Relaxed structures from a DFT study of CH3CH(CH3)CH(CH3)CH3 adsorbed on Al-terminated RuAl(100)

They can include metastable forms and reference structures, such as a clean host or a free molecule. Learned potentials proposed many of the starting structures, and made any amorphous part.

A slab (Al48C6H14Ru36), relaxed in rev-vdW-DF2 with the first 48 atoms held:
104
Lattice="10.7907 0 0 -4.1503 9.9606 0 0 0 27.5" pbc="T T F"
Al 0 0 6
Al 4.15 0.83 6
Al 8.3 1.66 6
Al 1.66 2.49 6
Al 5.81 3.32 6
Al -0.83 4.15 6
Al 3.32 4.98 6
Al 7.471 5.81 6
Al 0.83 6.64 6
Al 4.98 7.471 6
Al -1.66 8.3 6
Al 2.49 9.131 6
Ru 2.075 0.415 7.496
Ru 6.225 1.245 7.496
Ru -0.415 2.075 7.496
Ru 3.735 2.905 7.496
Ru 7.886 3.735 7.496
Ru 1.245 4.565 7.496
Ru 5.395 5.395 7.496
Ru -1.245 6.225 7.496
Ru 2.905 7.056 7.496
Ru 7.055 7.886 7.496
Ru 0.415 8.716 7.496
Ru 4.565 9.546 7.496
Al 0 0 8.993
Al 4.15 0.83 8.993
Al 8.3 1.66 8.993
Al 1.66 2.49 8.993
Al 5.81 3.32 8.993
Al -0.83 4.15 8.993
Al 3.32 4.98 8.993
Al 7.471 5.81 8.993
Al 0.83 6.64 8.993
Al 4.98 7.471 8.993
Al -1.66 8.3 8.993
Al 2.49 9.131 8.993
Ru 2.075 0.415 10.489
Ru 6.225 1.245 10.489
Ru -0.415 2.075 10.489
Ru 3.735 2.905 10.489
Ru 7.886 3.735 10.489
Ru 1.245 4.565 10.489
Ru 5.395 5.395 10.489
Ru -1.245 6.225 10.489
Ru 2.905 7.056 10.489
Ru 7.055 7.886 10.489
Ru 0.415 8.716 10.489
Ru 4.565 9.546 10.489
Al 0 0.001 11.966
Al 4.15 0.83 11.968
Al 8.301 1.66 11.968
Al 1.66 2.49 11.967
Al 5.81 3.32 11.968
Al -0.83 4.15 11.969
Al 3.32 4.98 11.968
Al 7.471 5.81 11.967
Al 0.83 6.64 11.968
Al 4.98 7.47 11.967
Al -1.659 8.3 11.967
Al 2.49 9.131 11.968
Ru 2.075 0.415 13.531
Ru 6.225 1.245 13.534
Ru -0.416 2.074 13.534
Ru 3.736 2.905 13.532
Ru 7.884 3.736 13.532
Ru 1.246 4.566 13.533
Ru 5.395 5.395 13.533
Ru -1.245 6.225 13.534
Ru 2.904 7.055 13.532
Ru 7.056 7.885 13.527
Ru 0.417 8.715 13.532
Ru 4.565 9.546 13.531
Al 4.148 0.828 14.793
Al 8.302 1.66 14.796
Al 1.661 2.49 14.786
Al 5.81 3.32 14.796
Al -0.83 4.149 14.794
Al 3.32 4.98 14.796
Al 7.47 5.813 14.79
Al 0.83 6.64 14.796
Al 4.981 7.472 14.79
Al -1.662 8.303 14.791
Al 2.492 9.13 14.796
Al -4.15 9.957 14.79
H -4.057 9.921 17.155
H 6.772 7.482 17.504
H 2.071 1.47 17.673
H 0.483 2.282 17.77
H -1.986 8.976 17.79
C 0.411 0.152 18.212
C 1.118 1.507 18.229
H -2.737 6.769 18.514
C 7.315 7.585 18.459
C -2.785 8.947 18.562
H 9.278 1.029 18.703
C 9.918 0.199 19.042
H 5.183 9.233 18.954
H 1.341 1.831 19.257
H 6.595 7.435 19.279
C -2.108 9.101 19.927
H 2.631 0.065 19.998
H 10.138 0.367 20.108
H -1.425 8.257 20.109
H -2.849 9.104 20.742

A slab (Al48C6H14Ru36), relaxed in rev-vdW-DF2 with the first 48 atoms held:
104
Lattice="10.7907 0 0 -4.1503 9.9606 0 0 0 27.5" pbc="T T F"
Al 0 0 6
Al 4.15 0.83 6
Al 8.3 1.66 6
Al 1.66 2.49 6
Al 5.81 3.32 6
Al -0.83 4.15 6
Al 3.32 4.98 6
Al 7.471 5.81 6
Al 0.83 6.64 6
Al 4.98 7.471 6
Al -1.66 8.3 6
Al 2.49 9.131 6
Ru 2.075 0.415 7.496
Ru 6.225 1.245 7.496
Ru -0.415 2.075 7.496
Ru 3.735 2.905 7.496
Ru 7.886 3.735 7.496
Ru 1.245 4.565 7.496
Ru 5.395 5.395 7.496
Ru -1.245 6.225 7.496
Ru 2.905 7.056 7.496
Ru 7.055 7.886 7.496
Ru 0.415 8.716 7.496
Ru 4.565 9.546 7.496
Al 0 0 8.993
Al 4.15 0.83 8.993
Al 8.3 1.66 8.993
Al 1.66 2.49 8.993
Al 5.81 3.32 8.993
Al -0.83 4.15 8.993
Al 3.32 4.98 8.993
Al 7.471 5.81 8.993
Al 0.83 6.64 8.993
Al 4.98 7.471 8.993
Al -1.66 8.3 8.993
Al 2.49 9.131 8.993
Ru 2.075 0.415 10.489
Ru 6.225 1.245 10.489
Ru -0.415 2.075 10.489
Ru 3.735 2.905 10.489
Ru 7.886 3.735 10.489
Ru 1.245 4.565 10.489
Ru 5.395 5.395 10.489
Ru -1.245 6.225 10.489
Ru 2.905 7.056 10.489
Ru 7.055 7.886 10.489
Ru 0.415 8.716 10.489
Ru 4.565 9.546 10.489
Al 0 0 11.969
Al 4.149 0.83 11.967
Al 8.301 1.66 11.967
Al 1.66 2.49 11.969
Al 5.81 3.321 11.968
Al -0.83 4.15 11.969
Al 3.32 4.98 11.968
Al 7.471 5.81 11.969
Al 0.83 6.64 11.967
Al 4.981 7.47 11.967
Al -1.66 8.3 11.969
Al 2.49 9.13 11.966
Ru 2.074 0.415 13.533
Ru 6.225 1.245 13.528
Ru -0.415 2.075 13.533
Ru 3.735 2.905 13.533
Ru 7.886 3.735 13.533
Ru 1.244 4.564 13.533
Ru 5.397 5.394 13.533
Ru -1.245 6.224 13.533
Ru 2.905 7.055 13.532
Ru 7.057 7.885 13.534
Ru 0.415 8.715 13.531
Ru 4.566 9.545 13.53
Al 10.788 -0.001 14.795
Al 4.152 0.828 14.791
Al 8.299 1.658 14.791
Al 1.66 2.49 14.797
Al 5.811 3.317 14.794
Al -0.83 4.15 14.797
Al 3.32 4.982 14.794
Al 7.471 5.809 14.797
Al 0.831 6.641 14.79
Al 4.98 7.471 14.789
Al -1.657 8.301 14.795
Al 2.49 9.132 14.787
H 2.54 8.981 17.12
H 5.096 0.919 17.668
H 7.702 1.288 17.667
H 1.672 6.732 17.87
H 4.022 7.077 17.858
H 0.488 8.032 18.123
H 4.786 8.663 18.099
C 2.59 8.677 18.198
C 1.474 7.658 18.435
C 3.953 8.022 18.421
C 5.195 0.675 18.742
C 7.67 1.031 18.742
H 4.348 0.036 19.023
C 6.553 0.016 19.011
H 8.663 0.66 19.03
H 5.103 1.618 19.301
H 7.489 1.965 19.296
H 1.416 7.388 19.503
H 4.098 7.782 19.488
H 2.444 9.693 20.082

A slab (Al48C6H14Ru36), relaxed in rev-vdW-DF2 with the first 48 atoms held:
104
Lattice="10.7907 0 0 -4.1503 9.9606 0 0 0 27.5" pbc="T T F"
Al 0 0 6
Al 4.15 0.83 6
Al 8.3 1.66 6
Al 1.66 2.49 6
Al 5.81 3.32 6
Al -0.83 4.15 6
Al 3.32 4.98 6
Al 7.471 5.81 6
Al 0.83 6.64 6
Al 4.98 7.471 6
Al -1.66 8.3 6
Al 2.49 9.131 6
Ru 2.075 0.415 7.496
Ru 6.225 1.245 7.496
Ru -0.415 2.075 7.496
Ru 3.735 2.905 7.496
Ru 7.886 3.735 7.496
Ru 1.245 4.565 7.496
Ru 5.395 5.395 7.496
Ru -1.245 6.225 7.496
Ru 2.905 7.056 7.496
Ru 7.055 7.886 7.496
Ru 0.415 8.716 7.496
Ru 4.565 9.546 7.496
Al 0 0 8.993
Al 4.15 0.83 8.993
Al 8.3 1.66 8.993
Al 1.66 2.49 8.993
Al 5.81 3.32 8.993
Al -0.83 4.15 8.993
Al 3.32 4.98 8.993
Al 7.471 5.81 8.993
Al 0.83 6.64 8.993
Al 4.98 7.471 8.993
Al -1.66 8.3 8.993
Al 2.49 9.131 8.993
Ru 2.075 0.415 10.489
Ru 6.225 1.245 10.489
Ru -0.415 2.075 10.489
Ru 3.735 2.905 10.489
Ru 7.886 3.735 10.489
Ru 1.245 4.565 10.489
Ru 5.395 5.395 10.489
Ru -1.245 6.225 10.489
Ru 2.905 7.056 10.489
Ru 7.055 7.886 10.489
Ru 0.415 8.716 10.489
Ru 4.565 9.546 10.489
Al -0.001 0.001 11.967
Al 4.151 0.83 11.968
Al 8.301 1.66 11.969
Al 1.659 2.49 11.967
Al 5.81 3.32 11.968
Al -0.83 4.15 11.969
Al 3.32 4.98 11.968
Al 7.471 5.81 11.967
Al 0.83 6.64 11.968
Al 4.98 7.47 11.967
Al -1.659 8.3 11.967
Al 2.49 9.131 11.968
Ru 2.075 0.415 13.529
Ru 6.226 1.245 13.534
Ru -0.415 2.074 13.536
Ru 3.736 2.905 13.532
Ru 7.885 3.735 13.533
Ru 1.246 4.566 13.534
Ru 5.395 5.395 13.532
Ru -1.244 6.225 13.535
Ru 2.905 7.055 13.533
Ru 7.056 7.885 13.526
Ru 0.416 8.715 13.532
Ru 4.565 9.546 13.532
Al 4.148 0.828 14.791
Al 8.302 1.659 14.797
Al 1.661 2.489 14.787
Al 5.81 3.321 14.796
Al -0.83 4.149 14.795
Al 3.321 4.98 14.796
Al 7.47 5.812 14.789
Al 0.83 6.641 14.797
Al 4.981 7.472 14.79
Al -1.662 8.304 14.791
Al 2.491 9.13 14.796
Al -4.149 9.957 14.791
H -3.981 9.825 17.226
H 6.727 7.36 17.51
H 2.266 1.254 17.617
H -1.923 8.736 17.569
H 0.737 2.127 17.915
C 1.376 1.3 18.267
H -2.692 6.543 18.299
C -3.546 9.941 18.251
C 7.403 7.393 18.381
C -2.619 8.716 18.438
H 9.589 0.915 19.01
H 5.418 9.106 19.136
C 10.212 0.032 19.219
H 1.712 1.555 19.284
H 6.798 7.24 19.288
C -1.76 8.782 19.704
H -1.103 9.663 19.716
H -1.12 7.889 19.775
H 10.554 0.111 20.263
H -2.386 8.81 20.609

A slab (Al48C6H14Ru36), relaxed in rev-vdW-DF2 with the first 48 atoms held:
104
Lattice="10.7907 0 0 -4.1503 9.9606 0 0 0 27.5" pbc="T T F"
Al 0 0 6
Al 4.15 0.83 6
Al 8.3 1.66 6
Al 1.66 2.49 6
Al 5.81 3.32 6
Al -0.83 4.15 6
Al 3.32 4.98 6
Al 7.471 5.81 6
Al 0.83 6.64 6
Al 4.98 7.471 6
Al -1.66 8.3 6
Al 2.49 9.131 6
Ru 2.075 0.415 7.496
Ru 6.225 1.245 7.496
Ru -0.415 2.075 7.496
Ru 3.735 2.905 7.496
Ru 7.886 3.735 7.496
Ru 1.245 4.565 7.496
Ru 5.395 5.395 7.496
Ru -1.245 6.225 7.496
Ru 2.905 7.056 7.496
Ru 7.055 7.886 7.496
Ru 0.415 8.716 7.496
Ru 4.565 9.546 7.496
Al 0 0 8.993
Al 4.15 0.83 8.993
Al 8.3 1.66 8.993
Al 1.66 2.49 8.993
Al 5.81 3.32 8.993
Al -0.83 4.15 8.993
Al 3.32 4.98 8.993
Al 7.471 5.81 8.993
Al 0.83 6.64 8.993
Al 4.98 7.471 8.993
Al -1.66 8.3 8.993
Al 2.49 9.131 8.993
Ru 2.075 0.415 10.489
Ru 6.225 1.245 10.489
Ru -0.415 2.075 10.489
Ru 3.735 2.905 10.489
Ru 7.886 3.735 10.489
Ru 1.245 4.565 10.489
Ru 5.395 5.395 10.489
Ru -1.245 6.225 10.489
Ru 2.905 7.056 10.489
Ru 7.055 7.886 10.489
Ru 0.415 8.716 10.489
Ru 4.565 9.546 10.489
Al 0 0 11.968
Al 4.15 0.83 11.968
Al 8.301 1.66 11.966
Al 1.66 2.49 11.969
Al 5.81 3.321 11.967
Al -0.83 4.15 11.968
Al 3.32 4.981 11.969
Al 7.47 5.81 11.969
Al 0.83 6.64 11.969
Al 4.981 7.47 11.969
Al -1.66 8.3 11.969
Al 2.49 9.13 11.967
Ru 2.077 0.414 13.533
Ru 6.225 1.245 13.527
Ru -0.415 2.075 13.533
Ru 3.734 2.906 13.533
Ru 7.885 3.735 13.531
Ru 1.245 4.566 13.533
Ru 5.394 5.396 13.534
Ru -1.244 6.226 13.533
Ru 2.905 7.055 13.533
Ru 7.057 7.884 13.534
Ru 0.415 8.715 13.533
Ru 4.566 9.545 13.531
Al -0.001 0 14.79
Al 4.154 0.831 14.794
Al 8.298 1.659 14.787
Al 1.659 2.49 14.795
Al 5.812 3.319 14.79
Al -0.831 4.149 14.791
Al 3.32 4.98 14.797
Al 7.471 5.807 14.795
Al 0.83 6.641 14.797
Al 4.98 7.473 14.796
Al -1.659 8.3 14.797
Al 2.492 9.133 14.791
H 8.385 1.649 17.131
H 6.051 2.509 17.652
H 2.436 9.894 17.683
H -0.119 0.906 17.899
H -0.589 3.236 17.889
H 8.573 3.91 18.11
H 5.285 9.614 18.137
C 8.678 1.716 18.211
C 9.255 3.114 18.441
C 9.753 0.656 18.455
C 6.305 2.511 18.728
C 6.81 0.062 18.758
C 7.384 1.46 19.016
H 6.616 3.529 19
H 3.344 9.218 19.06
H 5.383 2.283 19.282
H 1.716 9.882 19.307
H 10.016 0.609 19.526
H -1.318 3.273 19.511
H 7.658 1.53 20.089

A slab (Al48C6H14Ru36), relaxed in rev-vdW-DF2 with the first 48 atoms held:
104
Lattice="10.7907 0 0 -4.1503 9.9606 0 0 0 27.5" pbc="T T F"
Al 0 0 6
Al 4.15 0.83 6
Al 8.3 1.66 6
Al 1.66 2.49 6
Al 5.81 3.32 6
Al -0.83 4.15 6
Al 3.32 4.98 6
Al 7.471 5.81 6
Al 0.83 6.64 6
Al 4.98 7.471 6
Al -1.66 8.3 6
Al 2.49 9.131 6
Ru 2.075 0.415 7.496
Ru 6.225 1.245 7.496
Ru -0.415 2.075 7.496
Ru 3.735 2.905 7.496
Ru 7.886 3.735 7.496
Ru 1.245 4.565 7.496
Ru 5.395 5.395 7.496
Ru -1.245 6.225 7.496
Ru 2.905 7.056 7.496
Ru 7.055 7.886 7.496
Ru 0.415 8.716 7.496
Ru 4.565 9.546 7.496
Al 0 0 8.993
Al 4.15 0.83 8.993
Al 8.3 1.66 8.993
Al 1.66 2.49 8.993
Al 5.81 3.32 8.993
Al -0.83 4.15 8.993
Al 3.32 4.98 8.993
Al 7.471 5.81 8.993
Al 0.83 6.64 8.993
Al 4.98 7.471 8.993
Al -1.66 8.3 8.993
Al 2.49 9.131 8.993
Ru 2.075 0.415 10.489
Ru 6.225 1.245 10.489
Ru -0.415 2.075 10.489
Ru 3.735 2.905 10.489
Ru 7.886 3.735 10.489
Ru 1.245 4.565 10.489
Ru 5.395 5.395 10.489
Ru -1.245 6.225 10.489
Ru 2.905 7.056 10.489
Ru 7.055 7.886 10.489
Ru 0.415 8.716 10.489
Ru 4.565 9.546 10.489
Al 0 0 11.967
Al 4.151 0.83 11.967
Al 8.301 1.661 11.966
Al 1.66 2.491 11.968
Al 5.811 3.321 11.967
Al -0.83 4.151 11.969
Al 3.32 4.981 11.969
Al 7.471 5.809 11.969
Al 0.83 6.64 11.969
Al 4.98 7.47 11.967
Al -1.66 8.3 11.968
Al 2.489 9.13 11.967
Ru 2.076 0.415 13.531
Ru 6.226 1.245 13.528
Ru -0.414 2.076 13.531
Ru 3.734 2.905 13.533
Ru 7.886 3.735 13.536
Ru 1.245 4.565 13.534
Ru 5.395 5.395 13.533
Ru -1.244 6.225 13.533
Ru 2.904 7.056 13.535
Ru 7.057 7.885 13.533
Ru 0.415 8.714 13.532
Ru 4.565 9.545 13.526
Al -0.001 0.001 14.788
Al 4.153 0.829 14.791
Al 8.301 1.655 14.79
Al 1.659 2.489 14.796
Al 5.81 3.318 14.787
Al -0.831 4.149 14.797
Al 3.32 4.98 14.796
Al 7.471 5.81 14.796
Al 0.83 6.641 14.798
Al 4.98 7.473 14.788
Al -1.66 8.301 14.796
Al 2.491 9.135 14.791
H 8.244 1.409 17.253
H 5.185 9.146 17.498
H 2.667 9.514 17.458
H 5.747 1.797 17.579
H 6.768 3.205 17.974
H 4.24 7.804 18.191
C 7.764 1.29 18.256
C 6.517 2.175 18.273
C 4.517 8.862 18.328
C 3.27 9.747 18.366
H 8.991 2.85 19.137
H 9.744 1.245 19.205
C 8.787 1.779 19.285
H 6.073 2.223 19.279
H 5.091 8.935 19.265
H 2.191 8.317 19.595
C 2.402 9.396 19.578
H 1.437 9.923 19.565
H 8.41 1.655 20.312
H 2.914 9.646 20.521
